Relaxed surfaces of PtV4Rh2Ru (Pm)

Miller indices refer to the conventional cell with roughly a = 4.5 Å, b = 2.8 Å, c = 8.8 Å, beta = 98.9°. A slab's termination, or an adsorbate's site, needn't be the most stable one. Unless it was free, the lattice is the bulk crystal's, which may come from another functional.

A (001) slab (1 Pt, 2 Rh, 1 Ru and 4 V atoms), relaxed in RPBE with the first 4 atoms held:
8
Lattice="2.8341 0 0 0 4.4839 0 0 0 21.5552" pbc="T T F"
Rh 1.417 0.087 6.187
V 0 2.318 6.535
V 0 3.976 8.236
Ru 1.417 1.752 8.563
Rh 1.417 4.108 10.482
V 0 1.9 10.79
V 0 3.512 12.638
Pt 1.417 1.304 12.932

A (001) slab (1 Pt, 2 Rh, 1 Ru and 4 V atoms), relaxed in RPBE with the first 4 atoms held:
8
Lattice="2.8341 0 0 0 4.4839 0 0 0 21.5552" pbc="T T F"
Pt 1.417 1.198 6.148
V 0 3.402 6.428
V 0 1.8 8.304
Rh 1.417 4.045 8.554
Ru 1.417 1.673 10.492
V 0 3.864 10.829
V 0 2.188 12.525
Rh 1.417 4.446 12.877

A (001) slab with H added as an adsorbate (1 H, 2 Pt, 4 Rh, 2 Ru and 8 V atoms), relaxed in RPBE with the first 8 atoms held:
17
Lattice="2.8341 4.4839 0 -2.8341 4.4839 0 0 0 21.5552" pbc="T T F"
Pt -1.417 5.682 6.148
Pt 1.417 5.682 6.148
V 0 3.402 6.428
V 0 7.886 6.428
V 0 1.8 8.304
V 0 6.284 8.304
Rh -1.417 4.045 8.554
Rh 1.417 4.045 8.554
Ru -1.417 6.17 10.493
Ru 1.417 6.177 10.499
V 0.004 3.881 10.827
V -0.004 8.365 10.827
V 0.004 2.226 12.543
V -0.004 6.71 12.543
Rh -1.417 4.5 12.896
Rh 1.417 4.479 12.864
H -1.417 2.947 13.748

A (001) slab with H added as an adsorbate (1 H, 2 Pt, 4 Rh, 2 Ru and 8 V atoms), relaxed in RPBE with the first 8 atoms held:
17
Lattice="2.8341 4.4839 0 -2.8341 4.4839 0 0 0 21.5552" pbc="T T F"
Pt -1.417 5.682 6.148
Pt 1.417 5.682 6.148
V 0 3.402 6.428
V 0 7.886 6.428
V 0 1.8 8.304
V 0 6.284 8.304
Rh -1.417 4.045 8.554
Rh 1.417 4.045 8.554
Ru 1.417 6.149 10.481
Ru -1.417 6.16 10.494
V 0.003 3.86 10.829
V -0.003 8.343 10.829
V -0.014 2.225 12.548
V 0.014 6.709 12.548
Rh -1.417 4.412 12.907
Rh 1.417 4.488 12.884
H -1.417 6.084 13.686

A (001) slab with H added as an adsorbate (1 H, 2 Pt, 4 Rh, 2 Ru and 8 V atoms), relaxed in RPBE with the first 8 atoms held:
17
Lattice="2.8341 4.4839 0 -2.8341 4.4839 0 0 0 21.5552" pbc="T T F"
Pt -1.417 5.682 6.148
Pt 1.417 5.682 6.148
V 0 3.402 6.428
V 0 7.886 6.428
V 0 1.8 8.304
V 0 6.284 8.304
Rh -1.417 4.045 8.554
Rh 1.417 4.045 8.554
Ru -1.424 6.17 10.5
Ru 1.424 6.17 10.5
V 0 3.919 10.82
V 0 8.339 10.812
V 0 2.32 12.541
V 0 6.584 12.551
Rh -1.465 4.477 12.902
Rh 1.465 4.477 12.902
H 0 8.098 13.847

A (001) slab with N added as an adsorbate (1 N, 2 Pt, 4 Rh, 2 Ru and 8 V atoms), relaxed in RPBE with the first 8 atoms held:
17
Lattice="2.8341 4.4839 0 -2.8341 4.4839 0 0 0 21.5552" pbc="T T F"
Pt -1.417 5.682 6.148
Pt 1.417 5.682 6.148
V 0 3.402 6.428
V 0 7.886 6.428
V 0 1.8 8.304
V 0 6.284 8.304
Rh -1.417 4.045 8.554
Rh 1.417 4.045 8.554
V -0.007 3.574 10.634
Ru 1.417 5.961 10.606
V 0.007 8.058 10.634
Ru -1.417 5.894 10.714
Rh 1.417 3.739 12.634
Rh -1.417 3.371 12.766
V 0.066 1.307 12.89
V -0.066 5.791 12.89
N -1.417 5.181 13.92

A (001) slab with N added as an adsorbate (1 N, 2 Pt, 4 Rh, 2 Ru and 8 V atoms), relaxed in RPBE with the first 8 atoms held:
17
Lattice="2.8341 4.4839 0 -2.8341 4.4839 0 0 0 21.5552" pbc="T T F"
Rh -1.417 4.571 6.187
Rh 1.417 4.571 6.187
V 0 2.318 6.535
V 0 6.802 6.535
V 0 3.976 8.236
V 0 8.46 8.236
Ru -1.417 6.236 8.563
Ru 1.417 6.236 8.563
Rh -1.417 4.088 10.463
Rh 1.417 4.088 10.528
V -0.006 1.863 10.746
V 0.006 6.346 10.746
V 0.035 3.503 12.769
V -0.035 7.987 12.768
Pt -1.417 5.609 12.888
Pt 1.417 5.877 12.865
N 1.417 3.078 13.849

A (001) slab (2 Pt, 4 Rh, 2 Ru and 8 V atoms), relaxed in RPBE with the first 8 atoms held:
16
Lattice="2.8341 4.4839 0 -2.8341 4.4839 0 0 0 21.5552" pbc="T T F"
Pt -1.417 5.682 6.148
Pt 1.417 5.682 6.148
V 0 3.402 6.428
V 0 7.886 6.428
V 0 1.8 8.304
V 0 6.284 8.304
Rh -1.417 4.045 8.554
Rh 1.417 4.045 8.554
V 0 3.406 10.595
V 0 7.889 10.595
Ru -1.417 5.802 10.717
Ru 1.417 5.804 10.714
Rh -1.417 3.621 12.689
Rh 1.417 3.625 12.688
V 0.001 1.308 12.796
V -0.001 5.792 12.796
